Relaxed structures: P63/mmc Ta2AlC(0001) on I4/mmm In(101)

13 cells of Ta2AlC(0001) on 12 of In(101), with [2-750] along [1-3-1]; the film is strained by +4.2% and +3.6% in the plane and −3.2% along its normal. The learned potential PET-MAD placed the film on the substrate, for up to three pairs of terminations. DFT then relaxed up to 6 Å on each side of the interface, with the rest of the substrate held and the rest of the film rigid, and the same atoms of each slab alone.

The interface (26 Al, 26 C, 60 In and 52 Ta atoms), relaxed in r2SCAN+rVV10:
164
Lattice="9.921 5.7638 0 -9.921 5.7638 0 0 0 38.4" pbc="T T F"
In -1.653 1.05 7.023
In 1.653 1.05 7.023
In -6.614 3.932 7.023
In -3.307 3.932 7.023
In 0 3.932 7.023
In 3.307 3.932 7.023
In 6.614 3.932 7.023
In -4.961 6.814 7.023
In -1.653 6.814 7.023
In 1.653 6.814 7.023
In 4.961 6.814 7.023
In 0 9.696 7.023
In 0 0.064 9.73
In -4.96 2.946 9.73
In -1.653 2.946 9.73
In 1.654 2.946 9.73
In 4.961 2.946 9.73
In -6.614 5.828 9.73
In -3.307 5.828 9.73
In 0 5.828 9.73
In 3.307 5.828 9.73
In 6.614 5.828 9.73
In -1.653 8.71 9.73
In 1.654 8.71 9.73
In -3.307 1.969 12.361
In 0 1.969 12.361
In 3.307 1.969 12.361
In -8.268 4.851 12.361
In -4.96 4.851 12.361
In -1.654 4.851 12.361
In 1.653 4.851 12.361
In 4.961 4.851 12.361
In 8.268 4.851 12.361
In -3.307 7.733 12.361
In 0 7.733 12.361
In 3.307 7.733 12.361
In 1.609 6.817 14.944
In -6.553 3.884 14.952
In 4.924 6.695 14.955
In 0.093 9.666 15.009
In 1.633 0.995 15.076
In -3.317 3.833 15.051
In 0.071 3.843 15.131
In 3.331 3.922 15.1
In -1.673 6.652 15.142
In -5.02 6.848 15.139
In -1.632 1.047 15.151
In -3.149 9.625 15.201
In 5.183 3.301 17.814
In -6.281 3.742 17.831
In 2.032 4.046 17.835
In -0.881 4.883 17.843
In 7.608 5.617 17.837
In -4.001 5.918 17.823
In 4.454 6.416 17.827
In -7.226 6.87 17.848
In 1.384 7.232 17.824
In -1.642 8.104 17.818
In 0.553 10.459 17.835
In -3.061 2.818 17.851
Ta 1.599 2.395 20.235
Ta -1.394 3.251 20.236
Ta -4.48 4.168 20.2
Ta 3.932 4.625 20.192
Ta -7.539 5.065 20.19
Ta 0.872 5.481 20.193
Ta 9.284 5.971 20.224
Ta -2.183 6.367 20.203
Ta 6.237 6.837 20.191
Ta -5.241 7.278 20.197
Ta 3.162 7.72 20.192
Ta 0.115 8.586 20.194
Ta -2.927 9.487 20.192
C -1.932 1.502 21.405
C 3.407 2.842 21.358
C 0.37 3.74 21.41
C -2.68 4.596 21.366
C 5.712 5.058 21.361
C -5.743 5.5 21.367
C 2.657 5.946 21.367
C -8.783 6.377 21.405
C -0.395 6.823 21.37
C -3.449 7.714 21.36
C 4.947 8.158 21.369
C 1.893 9.045 21.369
C -1.15 9.944 21.358
Ta -0.139 1.951 22.603
Ta -3.199 2.839 22.59
Ta 5.208 3.284 22.574
Ta -6.247 3.727 22.582
Ta 2.159 4.179 22.587
Ta -0.9 5.062 22.59
Ta 7.49 5.496 22.585
Ta -3.958 5.945 22.582
Ta 4.442 6.388 22.578
Ta -7.003 6.827 22.586
Ta 1.389 7.273 22.581
Ta -1.666 8.158 22.579
Ta 0.626 10.367 22.586
Al 1.646 2.4 24.76
Al -1.406 3.286 24.76
Al -4.459 4.173 24.76
Al 3.936 4.616 24.76
Al -7.511 5.06 24.76
Al 0.883 5.503 24.76
Al 9.278 5.946 24.76
Al -2.17 6.39 24.76
Al 6.225 6.833 24.76
Al -5.222 7.277 24.76
Al 3.173 7.72 24.76
Al 0.12 8.607 24.76
Al -2.933 9.493 24.76
Ta -0.136 1.954 26.929
Ta -3.189 2.841 26.929
Ta 5.206 3.284 26.929
Ta -6.241 3.727 26.929
Ta 2.153 4.171 26.929
Ta -0.899 5.058 26.929
Ta 7.495 5.501 26.929
Ta -3.952 5.944 26.929
Ta 4.443 6.388 26.929
Ta -7.005 6.831 26.929
Ta 1.39 7.274 26.929
Ta -1.663 8.161 26.929
Ta 0.627 10.378 26.929
C -1.916 1.509 28.136
C 3.426 2.839 28.136
C 0.373 3.726 28.136
C -2.68 4.612 28.136
C 5.715 5.056 28.136
C -5.732 5.499 28.136
C 2.662 5.942 28.136
C -8.785 6.386 28.136
C -0.39 6.829 28.136
C -3.443 7.716 28.136
C 4.952 8.159 28.136
C 1.899 9.046 28.136
C -1.153 9.933 28.136
Ta 1.643 2.394 29.338
Ta -1.41 3.28 29.338
Ta -4.463 4.167 29.338
Ta 3.932 4.61 29.338
Ta -7.515 5.054 29.338
Ta 0.879 5.497 29.338
Ta 9.274 5.941 29.338
Ta -2.173 6.384 29.338
Ta 6.222 6.827 29.338
Ta -5.226 7.271 29.338
Ta 3.169 7.714 29.338
Ta 0.116 8.601 29.338
Ta -2.936 9.488 29.338
Al -0.132 1.953 31.504
Al -3.184 2.839 31.504
Al 5.211 3.283 31.504
Al -6.237 3.726 31.504
Al 2.158 4.17 31.504
Al -0.895 5.056 31.504
Al 7.5 5.5 31.504
Al -3.947 5.943 31.504
Al 4.447 6.386 31.504
Al -7 6.83 31.504
Al 1.395 7.273 31.504
Al -1.658 8.16 31.504
Al 0.632 10.377 31.504

The strained slab of P63/mmc Ta2AlC(0001) alone (26 Al, 26 C and 52 Ta atoms), relaxed in r2SCAN+rVV10:
104
Lattice="9.921 5.7638 0 -9.921 5.7638 0 0 0 25.6" pbc="T T F"
Ta 1.623 2.396 7.17
Ta -1.429 3.283 7.17
Ta -4.482 4.17 7.17
Ta 3.913 4.613 7.17
Ta -7.534 5.056 7.17
Ta 0.86 5.5 7.17
Ta 9.255 5.943 7.17
Ta -2.192 6.386 7.17
Ta 6.202 6.83 7.17
Ta -5.245 7.273 7.17
Ta 3.15 7.717 7.17
Ta 0.097 8.603 7.17
Ta -2.955 9.49 7.17
C -1.93 1.508 8.292
C 3.412 2.838 8.292
C 0.36 3.725 8.292
C -2.693 4.611 8.292
C 5.702 5.055 8.292
C -5.745 5.498 8.292
C 2.649 5.941 8.292
C -8.798 6.385 8.292
C -0.403 6.828 8.292
C -3.456 7.715 8.292
C 4.939 8.158 8.292
C 1.886 9.045 8.292
C -1.166 9.932 8.292
Ta -0.141 1.951 9.517
Ta -3.194 2.838 9.517
Ta 5.201 3.281 9.517
Ta -6.246 3.724 9.517
Ta 2.148 4.168 9.517
Ta -0.904 5.054 9.517
Ta 7.49 5.498 9.517
Ta -3.957 5.941 9.517
Ta 4.438 6.385 9.517
Ta -7.01 6.828 9.517
Ta 1.385 7.271 9.517
Ta -1.667 8.158 9.517
Ta 0.622 10.375 9.517
Al 1.633 2.394 11.701
Al -1.42 3.281 11.701
Al -4.473 4.167 11.701
Al 3.922 4.611 11.701
Al -7.525 5.054 11.701
Al 0.869 5.497 11.701
Al 9.264 5.941 11.701
Al -2.183 6.384 11.701
Al 6.211 6.828 11.701
Al -5.236 7.271 11.701
Al 3.159 7.714 11.701
Al 0.106 8.601 11.701
Al -2.946 9.488 11.701
Ta -0.15 1.948 13.87
Ta -3.203 2.835 13.87
Ta 5.192 3.278 13.87
Ta -6.255 3.722 13.87
Ta 2.139 4.165 13.87
Ta -0.913 5.052 13.87
Ta 7.481 5.495 13.87
Ta -3.966 5.939 13.87
Ta 4.429 6.382 13.87
Ta -7.018 6.825 13.87
Ta 1.376 7.269 13.87
Ta -1.676 8.155 13.87
Ta 0.613 10.372 13.87
C -1.93 1.503 15.078
C 3.412 2.833 15.078
C 0.359 3.72 15.078
C -2.693 4.607 15.078
C 5.701 5.05 15.078
C -5.746 5.493 15.078
C 2.649 5.937 15.078
C -8.799 6.38 15.078
C -0.404 6.824 15.078
C -3.456 7.71 15.078
C 4.938 8.154 15.078
C 1.886 9.04 15.078
C -1.167 9.927 15.078
Ta 1.629 2.388 16.28
Ta -1.424 3.275 16.28
Ta -4.476 4.162 16.28
Ta 3.918 4.605 16.28
Ta -7.529 5.048 16.28
Ta 0.866 5.492 16.28
Ta 9.26 5.935 16.28
Ta -2.187 6.378 16.28
Ta 6.208 6.822 16.28
Ta -5.24 7.265 16.28
Ta 3.155 7.708 16.28
Ta 0.103 8.595 16.28
Ta -2.95 9.482 16.28
Al -0.145 1.947 18.445
Al -3.198 2.834 18.445
Al 5.197 3.277 18.445
Al -6.25 3.721 18.445
Al 2.144 4.164 18.445
Al -0.908 5.051 18.445
Al 7.486 5.494 18.445
Al -3.961 5.937 18.445
Al 4.434 6.381 18.445
Al -7.014 6.824 18.445
Al 1.381 7.268 18.445
Al -1.672 8.154 18.445
Al 0.618 10.371 18.445
